Relaxed structures: P-3m1 BaMg2P2(0001) on Fd-3m Si(110)

5 cells of BaMg2P2(0001) on 4 of Si(110), with [1-100] along [1-10]; the film is strained by +1.9% and −0.1% in the plane and −0.4% along its normal. The learned potential PET-MAD placed the film on the substrate, for up to three pairs of terminations. DFT then relaxed up to 6 Å on each side of the interface, with the rest of the substrate held and the rest of the film rigid, and the same atoms of each slab alone.

The interface (15 Ba, 8 H, 30 Mg, 30 P and 96 Si atoms), relaxed in r2SCAN+rVV10:
179
Lattice="-7.6806 0 0 -3.8403 -10.862 0 0 0 60.48" pbc="T T F"
H -7.673 -8.639 7.75
H -3.832 -8.639 7.75
H -9.589 -6.282 7.75
H -5.749 -6.282 7.75
H -7.673 -3.208 7.75
H -3.832 -3.208 7.75
H -5.749 -0.851 7.75
H -1.909 -0.851 7.75
Si -9.593 -10.842 8.966
Si -5.753 -10.842 8.966
Si -7.672 -9.507 8.967
Si -3.832 -9.507 8.967
Si -5.753 -5.411 8.966
Si -1.913 -5.411 8.966
Si -7.672 -4.076 8.967
Si -3.832 -4.076 8.967
Si -7.675 -8.139 10.866
Si -3.834 -8.139 10.866
Si -9.594 -6.785 10.865
Si -5.754 -6.785 10.865
Si -7.675 -2.708 10.866
Si -3.835 -2.708 10.866
Si -5.754 -1.354 10.865
Si -1.913 -1.354 10.865
Si -9.598 -10.858 12.78
Si -5.758 -10.858 12.78
Si -7.677 -9.503 12.779
Si -3.836 -9.503 12.779
Si -9.598 -5.427 12.78
Si -5.758 -5.427 12.78
Si -7.677 -4.072 12.779
Si -3.836 -4.072 12.779
Si -7.681 -8.146 14.693
Si -3.84 -8.146 14.693
Si -9.601 -6.789 14.693
Si -5.76 -6.789 14.693
Si -7.681 -2.716 14.693
Si -3.84 -2.716 14.693
Si -5.76 -1.358 14.693
Si -1.92 -1.358 14.693
Si -7.681 -9.504 16.613
Si -3.84 -9.504 16.613
Si -5.76 -5.431 16.613
Si -1.92 -5.431 16.613
Si -7.681 -4.073 16.613
Si -3.84 -4.073 16.613
Si -5.76 0 16.613
Si -1.92 0 16.613
Si -7.681 -8.146 18.534
Si -3.84 -8.146 18.534
Si -9.601 -6.789 18.534
Si -5.76 -6.789 18.534
Si -7.681 -2.716 18.534
Si -3.84 -2.716 18.534
Si -5.76 -1.358 18.534
Si -1.92 -1.358 18.534
Si -7.681 -9.504 20.454
Si -3.84 -9.504 20.454
Si -5.76 -5.431 20.454
Si -1.92 -5.431 20.454
Si -7.681 -4.073 20.454
Si -3.84 -4.073 20.454
Si -5.76 0 20.454
Si -1.92 0 20.454
Si -7.681 -8.146 22.374
Si -3.84 -8.146 22.374
Si -9.601 -6.789 22.374
Si -5.76 -6.789 22.374
Si -7.681 -2.716 22.374
Si -3.84 -2.716 22.374
Si -5.76 -1.358 22.374
Si -1.92 -1.358 22.374
Si -7.681 -9.504 24.294
Si -3.84 -9.504 24.294
Si -5.76 -5.431 24.294
Si -1.92 -5.431 24.294
Si -7.681 -4.073 24.294
Si -3.84 -4.073 24.294
Si -5.76 0 24.294
Si -1.92 0 24.294
Si -3.828 -8.153 26.208
Si -7.686 -8.12 26.176
Si -9.611 -6.784 26.175
Si -7.662 -2.704 26.188
Si -1.92 -1.389 26.194
Si -5.747 -6.771 26.273
Si -3.854 -2.74 26.291
Si -5.756 -1.34 26.282
Si -5.74 -10.799 28.035
Si -7.705 -9.547 28.019
Si -3.812 -9.482 28.147
Si -9.602 -5.445 28.076
Si -7.706 -4.067 28.09
Si -5.778 -5.417 28.25
Si -3.82 -4.078 28.29
Si -5.748 -0.071 28.306
Si -7.766 -8.289 29.928
Si -1.845 -1.274 29.914
Si -3.88 -8.082 30.024
Si -9.572 -6.78 29.987
Si -7.708 -2.689 29.985
Si -5.919 -6.831 30.192
Si -3.629 -2.753 30.345
Si -5.74 -1.532 30.327
Mg -8.459 -4.726 31.371
Mg -7.51 -10.711 31.506
Mg -3.585 -5.954 32.013
Mg -3.762 -9.601 32.187
P -6.236 -5.774 32.276
P -2.857 -3.544 32.402
P -5.968 -0.74 32.437
Mg -7.707 -7.867 32.477
P -6.144 -9.756 33.299
P -10.093 -7.707 33.411
Ba -5.086 -3.299 34.622
Ba -1.169 -1.251 34.734
Ba -8.822 -9.95 35.023
Ba -8.884 -5.494 35.04
Ba -4.979 -7.646 35.072
P -3.71 -9.862 37.001
P -7.551 -7.69 37.001
P -3.71 -5.517 37.001
P -7.551 -3.345 37.001
P -3.71 -1.172 37.001
Mg -6.262 -9.863 37.756
Mg -10.102 -7.69 37.756
Mg -6.262 -5.518 37.756
Mg -2.421 -3.345 37.756
Mg -6.262 -1.173 37.756
Mg -3.72 -9.864 39.611
Mg -7.56 -7.692 39.611
Mg -3.72 -5.52 39.611
Mg -7.56 -3.347 39.611
Mg -3.72 -1.175 39.611
P -6.27 -9.864 40.366
P -10.111 -7.691 40.366
P -6.27 -5.519 40.366
P -2.43 -3.347 40.366
P -6.27 -1.174 40.366
Ba -8.832 -9.864 42.458
Ba -4.991 -7.691 42.458
Ba -8.832 -5.519 42.458
Ba -4.991 -3.346 42.458
Ba -1.151 -1.174 42.458
P -3.71 -9.862 44.548
P -7.551 -7.69 44.548
P -3.71 -5.517 44.548
P -7.551 -3.345 44.548
P -3.71 -1.172 44.548
Mg -6.262 -9.863 45.303
Mg -10.102 -7.69 45.303
Mg -6.262 -5.518 45.303
Mg -2.421 -3.345 45.303
Mg -6.262 -1.173 45.303
Mg -3.72 -9.864 47.157
Mg -7.56 -7.692 47.157
Mg -3.72 -5.52 47.157
Mg -7.56 -3.347 47.157
Mg -3.72 -1.175 47.157
P -6.27 -9.864 47.913
P -10.111 -7.691 47.913
P -6.27 -5.519 47.913
P -2.43 -3.347 47.913
P -6.27 -1.174 47.913
Ba -8.825 -9.865 49.983
Ba -4.985 -7.692 49.983
Ba -8.825 -5.52 49.983
Ba -4.985 -3.347 49.983
Ba -1.145 -1.175 49.983
P -3.708 -9.867 52.145
P -7.549 -7.694 52.145
P -3.708 -5.522 52.145
P -7.549 -3.349 52.145
P -3.708 -1.177 52.145
Mg -6.261 -9.864 52.685
Mg -10.101 -7.691 52.685
Mg -6.261 -5.519 52.685
Mg -2.42 -3.346 52.685
Mg -6.261 -1.174 52.685

The strained slab of P-3m1 BaMg2P2(0001) alone (15 Ba, 30 Mg and 30 P atoms), relaxed in r2SCAN+rVV10:
75
Lattice="-7.6806 0 0 -3.8403 -10.862 0 0 0 33.6" pbc="T T F"
Mg -3.69 -9.901 6.546
Mg -7.532 -7.729 6.546
Mg -3.691 -5.556 6.546
Mg -7.532 -3.385 6.546
Mg -3.692 -1.211 6.546
P -6.244 -9.901 7.102
P -10.085 -7.729 7.102
P -6.244 -5.557 7.101
P -2.405 -3.383 7.101
P -6.245 -1.213 7.102
Ba -8.804 -9.901 9.257
Ba -4.964 -7.729 9.254
Ba -8.805 -5.556 9.256
Ba -4.965 -3.384 9.255
Ba -1.124 -1.212 9.255
P -3.676 -9.901 11.345
P -7.516 -7.728 11.345
P -3.676 -5.556 11.345
P -7.516 -3.383 11.345
P -3.676 -1.211 11.345
Mg -6.227 -9.901 12.1
Mg -10.068 -7.729 12.1
Mg -6.227 -5.556 12.1
Mg -2.387 -3.384 12.1
Mg -6.227 -1.212 12.1
Mg -3.685 -9.903 13.955
Mg -7.526 -7.731 13.955
Mg -3.685 -5.558 13.955
Mg -7.526 -3.386 13.955
Mg -3.685 -1.213 13.955
P -6.236 -9.902 14.71
P -10.076 -7.73 14.71
P -6.236 -5.558 14.71
P -2.396 -3.385 14.71
P -6.236 -1.213 14.71
Ba -8.797 -9.902 16.802
Ba -4.957 -7.73 16.802
Ba -8.797 -5.557 16.802
Ba -4.957 -3.385 16.802
Ba -1.117 -1.213 16.802
P -3.676 -9.901 18.892
P -7.516 -7.728 18.892
P -3.676 -5.556 18.892
P -7.516 -3.383 18.892
P -3.676 -1.211 18.892
Mg -6.227 -9.901 19.647
Mg -10.068 -7.729 19.647
Mg -6.227 -5.556 19.647
Mg -2.387 -3.384 19.647
Mg -6.227 -1.212 19.647
Mg -3.685 -9.903 21.501
Mg -7.526 -7.731 21.501
Mg -3.685 -5.558 21.501
Mg -7.526 -3.386 21.501
Mg -3.685 -1.213 21.501
P -6.236 -9.902 22.257
P -10.076 -7.73 22.257
P -6.236 -5.558 22.257
P -2.396 -3.385 22.257
P -6.236 -1.213 22.257
Ba -8.791 -9.903 24.328
Ba -4.951 -7.731 24.328
Ba -8.791 -5.558 24.328
Ba -4.951 -3.386 24.328
Ba -1.11 -1.213 24.328
P -3.674 -9.905 26.489
P -7.514 -7.733 26.489
P -3.674 -5.56 26.489
P -7.514 -3.388 26.489
P -3.674 -1.215 26.489
Mg -6.226 -9.902 27.03
Mg -10.066 -7.73 27.03
Mg -6.226 -5.557 27.03
Mg -2.386 -3.385 27.03
Mg -6.226 -1.212 27.03
